Relaxed structures from a DFT study of F on O's site in a stack of amorphous Al2O3 between TaN(001) electrodes with 4.8 more O per nm²

They can include metastable forms and reference structures, such as a clean host or a free molecule. Learned potentials proposed many of the starting structures, and made any amorphous part.

A periodic cell (Al74FN65O122Ta65), relaxed in r2SCAN:
327
Lattice="11.2093 0 0 0 11.2093 0 0.498 0.6534 28.3626" pbc="T T T"
N 8.28 6.123 0.036
N 5.531 7.923 0.032
N 3.108 9.617 0.046
N 0.648 0.154 0.084
Ta 2.857 0.538 0.116
N 9.167 1.933 0.135
N 2.335 2.766 0.107
N 6.646 3.659 0.096
N 10.808 4.52 0.078
N 3.878 5.355 0.073
Ta 7.716 8.332 0.093
Ta 0.956 9.14 0.106
Ta 5.277 10.124 0.107
N 7.48 10.586 0.096
Ta 9.674 10.946 0.205
N 4.547 3.117 2.033
N 5.939 5.818 2.007
Ta 1.291 7.198 1.999
Ta 4.875 0.917 2.126
N 0.294 2.326 2.108
N 1.706 5.031 2.089
Ta 0.357 0.203 2.206
N 2.634 0.675 2.238
N 7.047 1.521 2.207
Ta 8.129 6.233 2.234
N 10.361 6.639 2.246
N 3.52 7.485 2.249
Ta 5.8 7.935 2.168
Ta 10.098 8.884 2.162
Ta 3.035 9.629 2.234
Ta 7.227 10.462 2.223
Ta 9.299 1.922 2.313
Ta 2.387 2.913 2.302
Ta 6.549 3.801 2.289
N 8.705 4.075 2.267
Ta 10.881 4.37 2.289
Ta 3.855 5.254 2.271
N 7.993 8.41 2.357
N 0.954 9.347 2.424
N 5.115 9.949 2.422
N 9.396 10.957 2.402
Ta 2.686 0.75 4.319
Ta 11.2 2.316 4.317
Ta 4.272 3.244 4.255
Ta 1.851 4.869 4.328
Ta 6.193 5.763 4.268
N 1.371 7.001 4.268
N 6.444 3.514 4.443
N 10.776 4.523 4.427
N 5.583 7.891 4.429
N 9.996 8.863 4.432
N 3.187 9.842 4.421
N 7.58 10.494 4.379
N 0.622 0.133 4.483
N 4.796 1.058 4.462
Ta 6.929 1.323 4.465
N 8.985 2.049 4.466
N 3.993 5.463 4.474
N 8.34 6.373 4.472
Ta 3.406 7.631 4.523
Ta 7.689 8.406 4.493
Ta 9.673 11.108 4.539
N 2.122 2.772 4.599
Ta 8.536 4.218 4.584
Ta 10.487 6.721 4.639
Ta 1.06 9.159 4.624
Ta 5.362 10.103 4.609
N 4.473 3.2 6.474
N 7.036 1.544 6.579
Ta 9.279 1.762 6.637
N 11.317 2.496 6.574
Ta 6.638 3.788 6.596
Ta 10.872 4.639 6.608
N 1.767 5.031 6.562
N 6.004 5.865 6.568
Ta 1.192 7.142 6.599
Ta 10.109 8.741 6.617
Ta 2.985 9.584 6.582
Ta 7.196 10.514 6.553
N 9.387 10.785 6.647
Ta 0.351 0.286 6.711
N 2.606 0.623 6.671
N 8.822 3.936 6.712
Ta 3.897 5.194 6.67
Ta 8.144 6.078 6.666
N 3.439 7.415 6.708
Ta 5.621 8.038 6.7
N 7.856 8.35 6.717
Ta 4.825 1.163 6.842
Ta 2.262 2.849 6.806
N 5.029 10.2 6.813
N 10.235 6.656 6.871
N 0.904 9.369 6.856
N 7.329 10.562 8.732
Ta 6.807 1.464 8.755
N 9.094 1.902 8.757
Ta 4.331 3.181 8.789
N 6.45 3.629 8.837
N 10.814 4.521 8.763
Ta 1.776 4.784 8.792
N 4.048 5.36 8.796
N 1.344 7.032 8.778
N 9.938 8.83 8.816
N 3.006 9.649 8.788
Ta 9.672 11.052 8.75
Ta 11.325 2.393 8.924
Ta 8.569 4.067 8.873
N 8.144 6.247 8.885
Ta 3.571 7.552 8.914
Ta 5.199 9.949 8.948
N 0.494 11.366 8.93
Ta 2.471 0.721 8.951
N 4.673 0.942 9.021
N 5.681 7.774 8.987
Ta 7.673 8.453 9.013
N 2.216 2.764 9.056
Ta 10.448 6.73 9.062
Ta 0.885 9.119 9.13
Ta 6.148 5.617 9.424
O 6.6 1.342 10.786
O 11.238 2.36 10.83
O 8.735 3.938 10.775
O 3.416 7.351 10.758
O 2.746 0.701 10.922
O 4.225 2.964 10.887
O 1.813 4.887 10.921
O 10.547 6.444 10.929
O 7.963 8.766 10.858
O 0.86 9.212 10.938
O 4.965 10.263 10.949
O 9.687 11.16 10.878
Al 4.685 1.077 10.995
O 6.159 5.342 11.226
Al 2.9 3.731 11.786
Al 8.89 9.886 11.814
Al 10.638 1.107 11.856
Al 0.657 5.866 11.896
Al 7.709 1.607 12.113
Al 9.597 3.907 12.273
Al 3.3 6.801 12.388
Al 4.251 9.611 12.421
O 9.361 2.149 12.635
O 1.538 7.206 12.726
Al 0.939 9.083 12.713
Al 2.443 0.736 12.751
O 4.408 0.985 12.789
Al 6.705 4.692 12.811
O 10.168 9.196 12.827
O 2.591 9.969 12.839
O 7.913 11.119 12.774
O 6.63 2.84 12.9
O 11.183 4.534 12.941
O 3.52 5.08 12.882
O 0.567 0.352 13.01
O 2.099 2.649 12.955
O 4.515 7.903 13
O 8.453 4.881 13.239
O 6.963 7 13.341
Al 5.456 1.917 13.872
Al 6.02 8.337 13.953
O 5.168 9.963 14.006
Al 8.429 6.438 14.063
Al 0.798 3.56 14.253
O 5.789 4.854 14.346
Al 4.01 4.552 14.544
O 10.027 7.085 14.481
O 7.856 9.121 14.542
Al 7.915 10.968 14.542
Al 9.958 8.982 14.591
O 0.612 9.256 14.668
O 2.649 0.433 14.803
O 6.641 1.003 14.867
O 4.272 2.747 14.86
Al 0.429 11.489 14.881
O 9.718 11.011 14.975
O 0.772 2.031 15.101
O 2.29 4.149 15.191
Al 3.885 10.402 15.189
Al 2.623 2.174 15.494
O 10.644 4.227 15.558
O 4.055 6.149 15.638
Al 6.016 6.058 15.627
Al 10.797 5.974 15.673
O 7.806 6.409 15.716
O 1.275 6.526 15.815
O 5.848 7.984 15.812
Al 1.505 8.319 15.887
O 3.176 8.881 15.864
Al 7.643 8.737 16.32
O 9.557 8.973 16.498
Al 6.338 0.681 16.596
Al 2.574 5.348 16.647
O 7.644 10.623 16.582
O 4.788 11.013 16.629
O 0.343 11.14 16.686
Al 4.27 7.802 16.791
Al 9.73 3.436 16.925
Al 9.687 11.009 16.9
O 8.111 4.077 17.03
O 9.607 1.694 17.229
O 9.922 6.322 17.181
O 2.541 1.892 17.259
O 6.12 5.527 17.319
O 3.995 4.251 17.362
Al 8.095 5.866 17.506
O 0.87 8.392 17.541
O 6.301 2.037 17.571
Al 10.376 7.928 17.721
Al 6.513 3.704 17.804
O 1.559 4.342 17.782
F 7.61 7.727 17.774
Al 1.506 0.542 17.891
O 3.17 6.82 17.923
O 4.84 8.834 18.247
Al 4.242 10.535 18.292
Al 2.973 3.266 18.436
O 2.557 10.507 18.399
O 10.19 3.874 18.655
Al 4.669 5.357 18.695
O 9.596 10.927 18.758
Al 1.839 7.652 18.881
Al 9.988 1.484 18.974
Al 0.48 4.721 19.055
O 0.541 1.347 19.224
O 8.088 5.49 19.282
O 0.559 6.444 19.314
O 9.855 8.23 19.305
O 5.852 4.138 19.392
O 5.583 6.676 19.627
Al 5.913 8.333 19.583
O 7.263 9.417 19.553
O 5.11 11.262 19.643
O 3.328 4.656 19.72
O 3.077 2.029 19.885
Al 9.023 9.699 19.989
Al 9.025 4.239 20.182
O 9.219 2.321 20.365
O 1.564 8.409 20.442
O 0.932 3.814 20.525
Al 6.607 5.449 20.537
Al 1.434 2.106 20.564
Al 11.023 7.647 20.592
Al 6.509 10.684 20.665
Al 4.35 1.203 21.018
O 8.209 11.013 21.065
O 10.059 5.32 21.264
O 7.611 4.229 21.386
Al 3.66 4.353 21.402
O 9.995 9.041 21.461
O 5.811 9.066 21.548
Al 8.76 1.301 21.737
O 4.983 5.479 21.73
O 5.921 0.684 21.825
O 7.677 6.842 21.782
O 3.526 11.05 21.944
Al 0.6 4.911 21.995
O 4.232 2.786 22.085
O 0.572 6.824 22.059
O 1.393 1.433 22.166
Al 1.742 8.168 22.331
O 10.178 0.598 22.544
O 2.363 4.941 22.537
O 3.533 8.121 22.534
Al 9.078 6.1 22.585
O 1.08 9.841 22.649
Al 4.442 9.705 22.723
Al 10.527 10.062 22.748
Al 6.873 8.014 22.799
O 7.719 2.055 22.945
O 11.134 3.544 22.963
Al 4.363 6.577 22.952
Al 2.111 11.213 23.008
Al 7.444 3.781 23.058
Al 11.203 1.845 23.333
Al 6.518 0.76 23.507
O 8.77 4.736 23.697
O 5.809 7.066 23.794
O 9.81 7.155 23.85
Al 4.542 3.014 23.86
O 5.653 10.264 23.937
O 5.982 4.105 23.974
O 7.829 8.836 23.983
O 1.59 7.822 24.299
O 3.198 10.283 24.327
O 5.128 1.463 24.392
O 3.884 5.697 24.398
O 1.079 0.798 24.529
Al 2.303 4.902 24.537
O 10.34 9.768 24.485
O 9.971 2.294 24.63
O 2.878 3.16 24.55
Al 10.222 4.077 24.573
O 0.482 5.239 24.552
O 7.784 11.412 24.671
Al 11.341 6.932 24.759
Al 5.531 5.511 25.121
Al 9.235 8.403 25.09
Al 7 9.897 25.252
Al 4.491 11.265 25.321
Al 2.501 8.912 25.352
Al 8.863 1.296 25.537
Al 2.075 1.987 25.587
Al 11.306 10.764 25.574
O 9.55 4.558 26.224
O 10.566 7.566 26.221
O 3.301 1.006 26.343
O 4.994 4.167 26.333
O 2.255 5.357 26.32
O 6.522 6.344 26.32
O 3.804 8.298 26.307
O 1.361 9.857 26.343
O 0.851 2.834 26.444
O 8.167 9.078 26.39
O 5.744 10.616 26.401
O 7.734 2.214 26.474
O 10.097 11.617 26.472
Ta 9.307 4.64 28.003
Ta 4.917 3.882 28.136
Ta 2.249 5.533 28.114
N 1.772 7.627 28.114
N 5.382 1.75 28.229
Ta 6.694 6.519 28.16
Ta 3.844 8.145 28.223
Ta 7.412 2.12 28.304
Ta 0.562 2.986 28.315
Ta 10.9 7.465 28.328
N 10.402 9.481 28.348

A periodic cell (Al74FN65O122Ta65), relaxed in r2SCAN:
327
Lattice="11.2093 0 0 0 11.2093 0 0.498 0.6534 28.3626" pbc="T T T"
N 0.654 0.154 0.086
Ta 2.854 0.562 0.111
N 9.142 1.946 0.12
N 2.323 2.769 0.108
N 6.632 3.666 0.111
N 10.808 4.516 0.093
N 3.903 5.354 0.076
N 5.611 7.943 0.095
Ta 7.84 8.304 0.088
Ta 0.967 9.138 0.131
N 3.117 9.629 0.117
Ta 5.267 10.196 0.119
N 7.419 10.557 0.204
Ta 9.672 11.029 0.215
N 4.549 3.138 2.038
N 5.965 5.81 2.037
Ta 4.891 0.95 2.123
N 0.285 2.353 2.113
N 1.694 5.024 2.101
Ta 1.285 7.227 2.067
Ta 10.047 8.77 2.145
Ta 0.345 0.252 2.205
N 2.653 0.632 2.237
N 7.06 1.599 2.223
Ta 8.188 6.279 2.176
N 3.539 7.442 2.202
Ta 5.81 7.899 2.231
Ta 9.277 1.934 2.329
Ta 2.39 2.901 2.304
Ta 6.557 3.811 2.305
N 8.7 4.097 2.273
Ta 10.867 4.369 2.282
Ta 3.841 5.243 2.274
N 10.388 6.591 2.317
N 7.92 8.516 2.307
Ta 2.949 9.523 2.294
N 5.098 9.932 2.307
N 0.847 9.381 2.421
Ta 7.217 10.598 2.372
N 9.429 10.905 2.388
Ta 2.665 0.761 4.325
Ta 11.19 2.311 4.331
Ta 4.263 3.242 4.263
Ta 1.871 4.869 4.333
Ta 6.176 5.773 4.298
N 1.333 6.978 4.301
N 10.789 4.51 4.433
N 8.312 6.385 4.449
Ta 3.375 7.628 4.438
Ta 7.681 8.409 4.428
N 9.988 8.843 4.435
N 3.189 9.846 4.425
Ta 5.378 10.145 4.448
N 0.623 0.133 4.48
N 4.784 1.078 4.457
Ta 6.923 1.338 4.462
N 8.975 2.061 4.481
N 6.444 3.523 4.456
N 3.996 5.468 4.474
N 5.556 7.927 4.501
N 7.625 10.5 4.497
Ta 9.681 11.129 4.516
N 2.108 2.777 4.592
Ta 8.538 4.234 4.58
Ta 1.034 9.163 4.614
Ta 10.455 6.691 4.658
N 4.476 3.216 6.473
N 7.029 1.512 6.586
Ta 9.276 1.761 6.637
N 11.319 2.493 6.581
Ta 6.631 3.805 6.607
Ta 10.86 4.63 6.63
N 1.762 5.037 6.553
N 6.002 5.881 6.58
Ta 1.189 7.157 6.595
Ta 10.085 8.748 6.621
Ta 2.974 9.586 6.571
Ta 7.179 10.456 6.591
N 9.388 10.794 6.632
Ta 0.352 0.286 6.708
N 2.601 0.631 6.662
N 8.81 3.927 6.71
Ta 3.899 5.21 6.667
Ta 8.151 6.081 6.672
N 3.435 7.442 6.658
N 7.86 8.339 6.72
N 5.017 10.225 6.653
Ta 4.81 1.172 6.816
Ta 2.262 2.86 6.804
Ta 5.624 8.076 6.79
N 0.891 9.373 6.846
N 10.24 6.66 6.889
N 7.353 10.564 8.731
Ta 9.672 11.056 8.744
Ta 6.804 1.481 8.75
N 9.093 1.905 8.764
Ta 4.34 3.179 8.782
N 6.452 3.645 8.838
N 10.798 4.519 8.783
Ta 1.763 4.797 8.785
N 4.038 5.372 8.799
N 1.354 7.038 8.773
N 9.931 8.837 8.817
N 2.993 9.656 8.763
Ta 2.474 0.724 8.937
Ta 11.319 2.396 8.927
Ta 8.574 4.048 8.877
N 8.138 6.233 8.881
Ta 3.582 7.562 8.907
Ta 5.19 9.928 8.873
N 0.495 11.372 8.925
N 4.674 0.933 8.989
N 2.213 2.771 9.047
Ta 7.657 8.444 9.025
Ta 10.454 6.74 9.067
N 5.684 7.758 9.071
Ta 0.886 9.117 9.114
Ta 6.129 5.646 9.422
O 6.607 1.337 10.771
O 11.237 2.362 10.832
O 8.716 3.927 10.787
O 3.387 7.395 10.758
O 2.744 0.693 10.906
O 4.228 2.946 10.87
O 1.82 4.892 10.921
O 10.543 6.443 10.935
O 7.957 8.752 10.878
O 0.87 9.213 10.922
O 4.964 10.263 10.923
O 9.695 11.16 10.87
Al 4.694 1.03 10.976
O 6.15 5.341 11.22
Al 2.904 3.715 11.765
Al 8.898 9.881 11.798
Al 10.646 1.097 11.851
Al 0.654 5.858 11.894
Al 7.72 1.605 12.097
Al 9.606 3.889 12.271
Al 3.29 6.774 12.36
Al 4.243 9.562 12.358
O 9.373 2.136 12.637
Al 2.453 0.723 12.732
O 1.536 7.193 12.727
Al 0.947 9.072 12.69
O 4.405 0.985 12.774
Al 6.717 4.691 12.798
O 10.186 9.185 12.799
O 2.601 9.951 12.827
O 7.927 11.118 12.754
O 2.096 2.641 12.941
O 6.638 2.836 12.883
O 11.189 4.522 12.937
O 3.529 5.058 12.869
O 0.577 0.34 12.998
O 4.521 7.863 12.964
O 8.468 4.859 13.253
O 6.961 6.932 13.334
Al 5.463 1.908 13.849
Al 6.02 8.307 13.877
O 5.175 9.935 13.95
Al 8.455 6.429 14.039
Al 0.819 3.529 14.227
O 5.801 4.82 14.341
Al 4.015 4.524 14.528
O 10.051 7.066 14.456
O 7.885 9.088 14.453
Al 7.918 10.947 14.515
Al 9.971 8.974 14.556
O 0.611 9.253 14.65
O 2.639 0.413 14.782
O 6.647 0.986 14.839
O 4.277 2.722 14.851
Al 0.46 11.461 14.87
O 9.722 10.975 14.969
O 0.779 2.011 15.099
Al 3.888 10.38 15.129
O 2.298 4.128 15.183
Al 2.631 2.147 15.494
O 10.654 4.2 15.55
O 4.057 6.127 15.613
Al 6.037 6.051 15.58
Al 10.809 5.946 15.651
O 7.837 6.478 15.724
O 5.848 7.946 15.715
O 1.277 6.507 15.802
O 3.157 8.858 15.782
Al 1.491 8.304 15.861
Al 7.659 8.665 16.197
O 9.54 8.917 16.479
O 7.616 10.554 16.522
Al 6.328 0.64 16.558
Al 2.57 5.324 16.637
O 4.766 11.006 16.586
Al 4.235 7.753 16.665
O 0.355 11.106 16.678
Al 9.758 3.386 16.911
Al 9.699 10.971 16.884
O 8.123 4.017 16.986
O 9.62 1.651 17.229
O 9.923 6.294 17.162
O 2.548 1.858 17.259
O 4.008 4.229 17.348
O 6.156 5.497 17.266
O 6.299 1.993 17.543
Al 8.134 5.766 17.464
O 0.864 8.382 17.518
Al 10.385 7.896 17.717
Al 6.501 3.661 17.765
O 1.57 4.315 17.774
F 7.481 7.772 17.77
Al 1.526 0.493 17.89
O 3.163 6.816 17.88
O 4.908 8.797 18.041
Al 4.271 10.481 18.267
Al 2.984 3.237 18.431
O 2.579 10.438 18.366
O 10.19 3.875 18.633
Al 4.678 5.33 18.68
O 9.584 10.877 18.74
Al 1.85 7.658 18.86
Al 9.987 1.425 18.976
Al 0.487 4.708 19.042
Al 6.191 8.155 19.035
O 0.546 1.298 19.223
O 8.1 5.503 19.248
O 0.567 6.437 19.283
O 9.836 8.198 19.295
O 5.877 4.128 19.358
O 5.592 6.668 19.571
O 7.258 9.331 19.639
O 3.343 4.63 19.705
O 5.102 11.165 19.664
O 3.086 1.996 19.879
Al 9.018 9.675 20.008
Al 9.029 4.231 20.163
O 9.218 2.298 20.343
O 1.564 8.399 20.428
O 0.937 3.794 20.506
Al 6.608 5.461 20.532
Al 1.44 2.082 20.556
Al 11.032 7.63 20.582
Al 6.457 10.543 20.756
Al 4.363 1.167 21.025
O 8.187 10.982 21.053
O 10.067 5.319 21.241
O 7.614 4.224 21.356
Al 3.668 4.347 21.394
O 10.011 9.028 21.454
Al 8.727 1.277 21.715
O 4.99 5.49 21.697
O 5.925 0.673 21.837
O 7.682 6.83 21.793
O 5.875 9.135 21.814
Al 0.611 4.901 21.979
O 0.582 6.813 22.048
O 3.536 11.046 21.984
O 4.237 2.786 22.082
O 1.387 1.419 22.161
Al 1.751 8.164 22.328
O 10.164 0.591 22.524
O 2.367 4.934 22.518
Al 9.096 6.107 22.576
O 3.534 8.122 22.565
O 1.082 9.834 22.647
Al 10.53 10.06 22.744
Al 6.879 8.005 22.826
Al 4.457 9.711 22.806
O 7.718 2.06 22.935
Al 4.379 6.581 22.938
O 11.143 3.542 22.951
Al 7.449 3.788 23.036
Al 2.109 11.207 23.02
Al 11.193 1.837 23.316
Al 6.507 0.782 23.523
O 8.782 4.736 23.674
O 5.829 7.015 23.814
O 9.817 7.168 23.847
Al 4.539 3.039 23.858
O 5.993 4.117 23.961
O 7.806 8.824 24.042
O 5.619 10.327 24.057
O 1.583 7.822 24.315
O 5.131 1.506 24.419
O 3.885 5.687 24.377
O 3.185 10.285 24.352
O 1.07 0.797 24.53
Al 2.301 4.912 24.541
O 10.338 9.784 24.487
O 9.97 2.296 24.613
O 2.871 3.171 24.555
Al 10.229 4.075 24.552
O 0.482 5.241 24.551
O 7.789 11.426 24.671
Al 11.336 6.933 24.774
Al 5.543 5.532 25.102
Al 9.237 8.417 25.094
Al 7.006 9.926 25.286
Al 4.507 11.286 25.335
Al 2.488 8.92 25.364
Al 8.863 1.313 25.532
Al 2.068 1.989 25.581
Al 11.298 10.768 25.594
O 9.555 4.548 26.2
O 10.551 7.583 26.225
O 4.99 4.178 26.325
O 2.256 5.408 26.323
O 6.5 6.353 26.344
O 3.794 8.314 26.339
O 3.291 1.008 26.353
O 0.849 2.839 26.441
O 8.203 9.126 26.419
O 1.359 9.859 26.363
O 7.73 2.194 26.494
O 5.747 10.647 26.457
O 10.088 11.643 26.48
Ta 9.324 4.626 27.979
Ta 4.894 3.867 28.12
Ta 2.278 5.604 28.115
N 5.379 1.779 28.211
Ta 6.7 6.518 28.181
N 1.741 7.627 28.231
Ta 3.881 8.15 28.232
Ta 7.415 2.12 28.329
Ta 0.542 2.962 28.31
N 8.754 6.735 28.29
Ta 10.744 7.462 28.345
N 10.455 9.576 28.339

A periodic cell (Al74FN65O122Ta65), relaxed in r2SCAN:
327
Lattice="11.2093 0 0 0 11.2093 0 0.498 0.6534 28.3626" pbc="T T T"
N 0.667 0.162 0.088
Ta 2.867 0.568 0.113
N 9.155 1.951 0.124
N 2.333 2.774 0.113
N 6.642 3.671 0.115
N 10.825 4.522 0.099
N 3.917 5.362 0.079
N 5.627 7.95 0.102
Ta 7.856 8.308 0.088
Ta 0.979 9.147 0.131
N 3.129 9.636 0.117
Ta 5.279 10.203 0.123
N 7.429 10.565 0.207
Ta 9.684 11.035 0.216
N 4.556 3.145 2.044
N 5.97 5.814 2.04
Ta 4.895 0.956 2.126
N 0.289 2.357 2.114
N 1.702 5.034 2.101
Ta 1.29 7.235 2.07
Ta 10.052 8.776 2.149
Ta 0.346 0.258 2.204
N 2.656 0.64 2.243
N 7.065 1.607 2.219
Ta 8.191 6.283 2.185
N 3.546 7.448 2.206
Ta 5.816 7.902 2.24
Ta 9.283 1.938 2.332
Ta 2.393 2.909 2.306
Ta 6.567 3.816 2.309
N 8.709 4.101 2.275
Ta 10.878 4.375 2.288
Ta 3.846 5.248 2.275
N 10.392 6.597 2.319
N 7.923 8.524 2.299
Ta 2.955 9.53 2.293
N 5.105 9.938 2.31
N 0.852 9.388 2.42
Ta 7.222 10.608 2.374
N 9.433 10.91 2.392
Ta 2.667 0.764 4.333
Ta 11.188 2.317 4.333
Ta 4.262 3.244 4.266
Ta 1.868 4.869 4.328
Ta 6.172 5.776 4.299
N 1.333 6.981 4.304
N 10.787 4.517 4.441
Ta 3.372 7.634 4.442
Ta 7.684 8.407 4.419
N 9.987 8.848 4.432
N 3.19 9.851 4.424
N 0.62 0.14 4.479
N 4.785 1.08 4.459
Ta 6.923 1.34 4.46
N 8.975 2.065 4.481
N 6.443 3.526 4.459
N 3.991 5.471 4.476
N 8.31 6.384 4.458
N 5.555 7.93 4.504
Ta 5.379 10.147 4.451
N 7.624 10.499 4.499
Ta 9.676 11.132 4.525
N 2.106 2.78 4.595
Ta 8.534 4.236 4.584
Ta 1.032 9.168 4.611
Ta 10.454 6.697 4.66
N 4.469 3.22 6.475
N 1.769 5.041 6.549
N 7.018 1.514 6.588
Ta 9.264 1.766 6.637
N 11.311 2.494 6.583
Ta 6.624 3.807 6.611
Ta 10.874 4.628 6.644
N 5.992 5.885 6.579
Ta 1.178 7.158 6.597
Ta 10.071 8.742 6.619
Ta 2.963 9.592 6.57
Ta 7.17 10.46 6.591
N 9.381 10.794 6.639
Ta 0.34 0.29 6.707
N 2.589 0.633 6.662
N 8.808 3.933 6.708
Ta 3.895 5.213 6.672
Ta 8.136 6.08 6.677
N 3.426 7.447 6.659
N 7.85 8.342 6.718
N 5.007 10.23 6.653
Ta 4.8 1.175 6.818
Ta 2.255 2.862 6.807
Ta 5.615 8.083 6.789
N 0.877 9.374 6.842
N 10.228 6.653 6.886
N 7.338 10.566 8.734
Ta 9.653 11.058 8.747
Ta 6.788 1.481 8.755
N 9.075 1.905 8.763
Ta 4.318 3.18 8.783
N 6.433 3.642 8.839
N 10.778 4.517 8.791
Ta 1.743 4.807 8.784
N 4.025 5.374 8.8
N 1.336 7.04 8.773
N 9.915 8.837 8.816
N 2.977 9.66 8.762
Ta 2.456 0.728 8.936
Ta 11.299 2.394 8.931
Ta 8.557 4.053 8.874
N 8.123 6.237 8.886
Ta 3.568 7.566 8.901
Ta 5.172 9.932 8.874
N 0.475 11.373 8.927
N 4.656 0.938 8.992
N 2.19 2.778 9.049
Ta 7.639 8.445 9.025
Ta 10.432 6.738 9.062
N 5.668 7.758 9.067
Ta 0.87 9.118 9.106
Ta 6.113 5.639 9.424
O 3.362 7.396 10.75
O 6.58 1.346 10.779
O 11.215 2.363 10.834
O 8.688 3.926 10.787
O 2.723 0.699 10.906
O 4.201 2.947 10.874
O 1.79 4.898 10.928
O 10.508 6.443 10.933
O 7.928 8.758 10.879
O 0.848 9.213 10.913
O 4.939 10.265 10.923
O 9.656 11.17 10.872
Al 4.671 1.036 10.982
O 6.111 5.319 11.219
Al 2.873 3.714 11.763
Al 8.858 9.892 11.801
Al 10.61 1.105 11.85
Al 0.612 5.855 11.895
Al 7.683 1.614 12.112
Al 9.558 3.897 12.278
Al 3.243 6.767 12.342
Al 4.203 9.566 12.352
O 9.339 2.142 12.641
Al 2.423 0.719 12.728
O 1.497 7.191 12.719
Al 0.915 9.073 12.677
O 4.377 0.983 12.781
Al 6.66 4.696 12.813
O 10.163 9.199 12.78
O 2.563 9.958 12.814
O 7.883 11.127 12.768
O 2.064 2.647 12.946
O 6.596 2.83 12.917
O 11.145 4.524 12.948
O 3.5 5.057 12.87
O 0.546 0.354 12.994
O 4.453 7.863 12.968
O 8.414 4.853 13.261
O 6.897 6.92 13.276
Al 5.429 1.888 13.879
Al 5.962 8.285 13.852
O 5.147 9.931 13.941
Al 8.376 6.44 14.007
Al 0.78 3.521 14.22
O 5.752 4.833 14.369
O 9.973 7.064 14.406
O 7.869 9.05 14.406
Al 3.966 4.506 14.526
Al 9.935 8.965 14.529
Al 7.874 10.921 14.525
O 0.576 9.272 14.63
O 2.617 0.397 14.784
O 6.608 0.981 14.901
O 4.22 2.718 14.852
Al 0.419 11.456 14.856
O 9.687 10.978 14.963
O 0.754 2.008 15.099
Al 3.865 10.36 15.138
O 2.238 4.157 15.187
Al 2.588 2.122 15.491
O 10.563 4.193 15.568
Al 10.667 5.947 15.62
Al 5.98 6.04 15.629
O 3.976 6.01 15.69
O 7.774 6.465 15.71
O 5.779 7.926 15.666
O 1.131 6.559 15.752
O 3.132 8.831 15.776
Al 1.437 8.359 15.874
Al 7.65 8.592 16.145
O 9.533 8.889 16.435
Al 2.388 5.5 16.528
O 7.597 10.457 16.473
Al 6.339 0.518 16.609
O 4.737 10.972 16.611
Al 4.221 7.738 16.707
O 0.342 11.102 16.663
Al 9.632 3.4 16.931
Al 9.689 10.951 16.87
O 7.94 3.989 17.089
O 9.826 6.283 17.145
O 9.6 1.655 17.224
O 2.551 1.839 17.253
O 6.053 5.834 17.373
O 4.615 3.753 17.531
Al 8.009 5.761 17.533
O 0.785 8.412 17.511
Al 10.325 7.869 17.709
O 6.573 1.638 17.829
O 1.821 4.346 17.766
O 3.025 6.878 17.792
F 7.524 7.826 17.762
Al 1.519 0.477 17.879
Al 6.387 3.317 17.92
O 4.907 8.759 18.067
Al 4.253 10.436 18.299
Al 3.18 3.168 18.411
O 2.555 10.398 18.352
O 10.247 3.919 18.581
Al 4.937 5.238 18.741
O 9.589 10.849 18.716
Al 1.8 7.715 18.834
Al 9.985 1.396 18.961
Al 0.596 4.684 18.97
Al 6.217 8.113 19.032
O 0.552 1.289 19.21
O 0.586 6.413 19.241
O 8.183 5.606 19.307
O 9.836 8.175 19.305
O 6.142 4.123 19.475
O 3.52 4.592 19.657
O 5.646 6.668 19.701
O 7.262 9.306 19.658
O 5.07 11.106 19.702
O 3.131 1.962 19.87
Al 9.025 9.655 20.008
Al 9.092 4.278 20.151
O 9.254 2.322 20.316
O 1.529 8.406 20.417
Al 1.474 2.077 20.526
O 1.007 3.804 20.463
Al 6.735 5.528 20.646
Al 11.017 7.569 20.588
Al 6.472 10.526 20.757
Al 4.383 1.14 21.042
O 8.207 10.995 21.022
O 10.131 5.372 21.24
Al 3.737 4.343 21.38
O 7.757 4.279 21.434
O 10.009 9.011 21.463
Al 8.744 1.292 21.685
O 5.953 0.665 21.836
O 5.052 5.459 21.755
O 7.708 6.832 21.837
O 5.901 9.139 21.844
Al 0.668 4.909 21.956
O 3.555 11.041 22.005
O 1.409 1.421 22.136
O 4.268 2.773 22.077
O 0.64 6.808 22.054
Al 1.768 8.181 22.306
O 10.18 0.599 22.501
O 2.424 4.934 22.486
Al 9.129 6.088 22.6
O 3.549 8.122 22.554
O 1.095 9.842 22.643
Al 10.541 10.063 22.732
Al 4.476 9.706 22.824
O 7.742 2.059 22.925
O 11.184 3.556 22.934
Al 4.391 6.578 22.942
Al 6.894 8.014 22.852
Al 2.122 11.213 23.022
Al 7.509 3.786 23.083
Al 11.215 1.846 23.287
Al 6.532 0.781 23.521
O 8.832 4.744 23.73
O 5.834 7.031 23.833
O 9.851 7.176 23.846
Al 4.571 3.044 23.852
O 6.034 4.114 23.982
O 7.83 8.829 24.058
O 5.64 10.333 24.07
O 1.607 7.834 24.321
O 5.156 1.51 24.418
O 3.906 5.688 24.387
O 3.206 10.286 24.361
O 1.095 0.807 24.516
O 2.898 3.174 24.549
O 10.357 9.798 24.481
O 10.002 2.299 24.598
Al 10.284 4.076 24.57
Al 2.331 4.912 24.554
O 0.522 5.246 24.557
O 7.812 11.434 24.675
Al 11.367 6.939 24.774
Al 5.564 5.539 25.107
Al 9.266 8.425 25.097
Al 7.03 9.936 25.296
Al 4.529 11.294 25.337
Al 2.506 8.928 25.37
Al 8.891 1.323 25.527
Al 2.09 1.996 25.575
Al 11.319 10.781 25.586
O 9.6 4.54 26.219
O 10.575 7.588 26.227
O 5.005 4.186 26.332
O 2.279 5.408 26.333
O 3.811 8.319 26.345
O 3.31 1.017 26.354
O 0.868 2.844 26.437
O 6.521 6.358 26.35
O 8.23 9.136 26.426
O 1.375 9.872 26.365
O 7.758 2.205 26.491
O 5.768 10.655 26.464
O 10.113 11.655 26.478
Ta 9.343 4.632 27.992
Ta 4.908 3.873 28.124
Ta 2.291 5.608 28.124
N 5.394 1.785 28.213
Ta 6.712 6.524 28.186
N 1.757 7.634 28.235
Ta 3.894 8.158 28.236
Ta 7.429 2.128 28.324
Ta 0.558 2.966 28.309
N 8.769 6.742 28.298
Ta 10.762 7.471 28.346
N 10.469 9.583 28.342
